Relaxed crystal structures

La2Mg3Bi4 (P-3m1), relaxed in r2SCAN+rVV10:
{"group": "P-3m1", "cell": {"a": 9.458, "c": 7.701}, "sites": [["La", "1a", 0, 0, 0], ["La", "3e", 0.5, 0, 0], ["Bi", "6i", 0.171, 0.829, 0.2489], ["Bi", "2d", "1/3", "2/3", 0.7609], ["Mg", "6i", 0.1672, 0.8328, 0.6269]]}

Cs3La2Bi3 (Pmmn), relaxed in r2SCAN+rVV10:
{"group": "Pmmn", "origin": 2, "cell": {"a": 5.282, "b": 16.109, "c": 9.233}, "sites": [["La", "4e", 0.25, 0.6045, 0.0177], ["Bi", "4e", 0.25, 0.0739, 0.1841], ["Bi", "2b", 0.25, 0.75, 0.2464], ["Cs", "4e", 0.25, 0.086, 0.6192], ["Cs", "2b", 0.25, 0.75, 0.6589]]}

Ca3La2Bi4 (P-3m1), relaxed in r2SCAN:
{"group": "P-3m1", "cell": {"a": 9.926, "c": 8.242}, "sites": [["La", "1a", 0, 0, 0], ["La", "3e", 0.5, 0, 0], ["Bi", "6i", 0.1676, 0.8324, 0.2298], ["Bi", "2d", "1/3", "2/3", 0.8027], ["Ca", "6i", 0.1746, 0.8254, 0.6239]]}
